Relaxed structures from a DFT study of these cases:
- an inhibitor layer of butanethiol (bound by BuSH + F* → C4H9S* + HF) on amorphous HfO2 with 6.7 F per nm²
- a full inhibitor layer of butanethiol (bound by BuSH + F* → C4H9S* + HF) on amorphous HfO2 with 6.7 F per nm²

They can include metastable forms and reference structures, such as a clean host or a free molecule. Learned potentials proposed many of the starting structures, and made any amorphous part.

A slab (C16F4H42Hf28O55S4), relaxed in r2SCAN+rVV10 with the first 49 atoms held:
149
Lattice="11.0452 0 0 -0.3012 10.8186 0 0 0 32.5" pbc="T T F"
H 3.936 6.808 6
O 4.147 7.473 6.655
H 0.503 1.544 7.021
H 2.618 3.776 7.005
O 1.034 0.885 7.479
O 1.971 3.436 7.627
H 6.892 8.544 7.691
O 1.544 9.102 7.869
O 9.528 8.735 8.066
Hf 3.057 7.979 8.209
H 4.377 10.627 8.22
O 2.018 6.307 8.3
O 4.565 9.685 8.312
O 6.901 8.257 8.61
Hf -0.088 9.996 8.559
O 10.165 4.413 8.75
Hf 2.333 1.742 8.914
O 4.261 1.958 8.916
Hf 1.026 4.792 8.981
H 6.879 6.044 8.958
O 9.872 0.572 9.287
O 6.962 5.309 9.578
O 7.571 2.533 9.751
Hf 8.725 8.243 9.782
O 1.72 0.124 9.932
Hf 5.617 9.168 10.042
O 1.548 3.061 10.13
Hf 8.717 4.309 10.109
O 3.958 7.954 10.117
Hf 5.618 2.347 10.356
O 9.403 6.454 10.389
O 10.53 9.066 10.431
O 5.564 0.263 10.567
Hf 8.797 1.012 10.78
O 7.66 9.826 10.836
O 0.983 5.385 10.872
O 5.046 4.194 10.951
O 6.887 7.56 10.973
O 9.74 2.813 11.216
Hf 6.206 5.764 11.69
O 1.466 8.172 11.661
Hf 0.733 10.249 11.7
Hf -0.152 6.857 11.828
Hf 0.517 3.438 11.92
O 7.726 4.499 11.956
O 4.279 2.079 12.061
O 6.846 1.814 12.203
Hf 3.387 7.977 12.179
O 5.192 9.052 12.168
O 9.97 0.193 12.255
O 1.008 1.503 12.355
O 4.174 6.146 12.354
O 10.275 5.039 12.6
O 2.796 10.192 12.585
Hf 5.136 0.313 12.676
Hf 7.365 8.696 12.747
Hf 4.031 3.964 12.796
O 9.391 8.115 12.805
O 2.049 4.141 13.197
O 6.817 6.85 13.413
O 6.67 10.44 13.526
Hf 7.386 3.182 13.595
O 5.776 4.386 13.62
O 0.416 9.906 13.712
O 0.396 6.839 13.915
Hf 10.764 1.076 13.985
O -0.031 3.153 14.208
O 8.837 1.796 14.296
O 2.98 8.085 14.251
O 3.797 2.797 14.544
O 4.408 0.144 14.633
Hf 10.278 5.128 14.582
Hf 10.124 8.607 14.745
O 8.28 4.741 14.808
Hf 2.2 10.084 14.754
O 7.865 8.683 14.938
O 6.448 1.877 14.976
Hf 7.875 0.237 15.15
O 1.541 1.196 15.061
Hf 1.919 3.312 15.118
Hf 7.492 6.627 15.288
O 9.566 10.524 15.339
Hf 1.906 6.829 15.39
O 3.319 5.239 15.499
O 9.496 6.823 15.596
O 0.826 5.014 15.832
O 0.89 8.593 15.812
Hf 4.677 1.683 15.948
F 5.462 6.968 15.881
H 10.277 2.941 16.669
F 5.378 3.516 16.773
F 2.905 2.756 16.885
Hf 4.561 5.39 17.019
S 3.152 10.553 17.162
H 7.889 3.694 17.332
S 6.762 0.464 17.412
C 10.241 2.435 17.64
H 9.874 5.232 17.644
H 5.49 9.094 17.643
H 0.123 10.48 17.599
H 0.039 1.746 17.684
H 9.326 1.838 17.652
S 7.049 5.888 17.761
S 2.972 7.282 17.757
C 7.982 4.371 18.181
H 7.19 9.122 18.16
C 6.234 9.648 18.215
H 0.907 9.128 18.364
C 2.304 0.15 18.519
H 2.129 1.227 18.485
C 9.434 4.695 18.493
H 0.742 6.861 18.52
C 0.7 10.193 18.484
F 4.012 4.668 18.713
H 1.752 5.414 18.703
C 10.273 3.45 18.778
C 1.72 6.493 18.848
H 8.975 10.307 18.817
H 0.26 3.767 18.954
H 7.478 3.913 19.035
H 9.478 5.382 19.344
H 9.587 8.746 19.376
H 2.547 10.748 19.442
C 9.531 9.812 19.619
H 9.933 2.975 19.705
C 5.789 9.81 19.657
H 4.808 10.297 19.668
C -0.126 10.42 19.745
H 5.088 7.784 19.802
H 0.089 0.676 19.945
H 6.478 10.482 20.181
C 1.981 6.863 20.296
H 2.057 7.953 20.387
H 6.711 8.019 20.414
C 5.713 8.47 20.382
H 8.951 9.915 20.538
H 2.951 6.452 20.596
H 0.402 9.991 20.605
H -0.076 6.783 20.926
H 0.787 5.262 21.101
C 0.886 6.347 21.224
C 5.153 8.609 21.791
H 4.143 9.026 21.77
H 5.102 7.643 22.297
H 5.772 9.273 22.399
C 1.17 6.678 22.683
H 1.247 7.759 22.828
H 2.114 6.234 23.007
H 0.382 6.307 23.34
